Trigonal BaCaOsO6 from first principles

This crystal was built from Sr2OsO6 (P-3; itself a constructed crystal) by replacing Sr by Ca, then replacing 50% of the Ca by Ba in an ordered pattern.

The geometry is from r2SCAN (our DFT code, 500 eV cutoff) under symmetry constraints. Single-point runs followed with the hybrid HSE06 (our DFT code). Values from PBEsol (our DFT code) follow a separate relaxation.

Computing times, on virtual CPUs of a shared Intel Xeon server
Method | k-points | One run
r2SCAN (our DFT code) | 5×5×6 | 2 min on 1 CPU
PBEsol (our DFT code) | 5×5×6 | 62 s on 1 CPU
r2SCAN+D3(BJ)-ATM (our DFT code) | 5×5×6 | 4.9 min on 1 CPU
MS0 (VASP) | 5×5×6 | not given
HSE06 (our DFT code) | 3×3×3 | 2.2 min on 1 CPU
sX-LDA (VASP) | 3×3×3 | not given
RPA@r2SCAN (VASP) | n/a | not given
One run is the wall time to compute the 9-atom cell from scratch, at fixed geometry with those k-points, plus any analysis of its bands, orbitals and charges, which differs between methods. The RPA's time for a cell covers about twenty starts of its program, on the primitive cell and several k-meshes, which count as one run.

Spin-orbit coupling is left out of the properties listed below, though the crystal holds Os. A static permittivity above about 25 can be sensitive to the pseudopotential for Ba. Programs then differ by 10 to 40%, and two that agree can share an error.

Band gap (eV): r2SCAN gives 1.37, HSE06 gives 2.20, PBEsol gives 1.18
Formation energy (eV/atom): r2SCAN gives −2.040, PBEsol gives −1.960
Volume per atom (Å³): r2SCAN gives 13.21, PBEsol gives 12.92
Mean static permittivity: r2SCAN gives 24.3

In r2SCAN the gap is indirect; the valence edge is mainly O p; the conduction edge is mainly O p and Os d. In VASP, PBEsol gives a band gap of 1.07 eV (while in our DFT code it gives 1.18 eV).

At 0 K, r2SCAN finds no imaginary vibration at the zone centre. Its r2SCAN energy of mixing from Ca2OsO6 and Ba2OsO6 in the P-3 structure is +43 meV/atom. The RPA's numerical error is about 5 meV per atom in a crystal with a clear gap and 15 in one without, or at times three times that, so it doesn't resolve smaller differences. In RPA@r2SCAN (VASP), at the r2SCAN geometry, this crystal's formation energy from the elements is −1.986 eV/atom, and its energy of mixing from Ca2OsO6 and Ba2OsO6 in the P-3 structure is 40.1 meV/atom.

data_BaCaOsO6
_symmetry_space_group_name_H-M 'P3'
_symmetry_Int_Tables_number 143
_cell_length_a 5.559
_cell_length_b 5.559
_cell_length_c 4.442
_cell_angle_alpha 90
_cell_angle_beta 90
_cell_angle_gamma 120
loop_
_atom_site_label
_atom_site_fract_x
_atom_site_fract_y
_atom_site_fract_z
O1 0.2235 0.3086 0.2237
O2 0.314 0.1268 0.7515
Ba1 0.3333 0.6667 0.7252
Ca1 0.6667 0.3333 0.3559
Os1 0 0 0.9931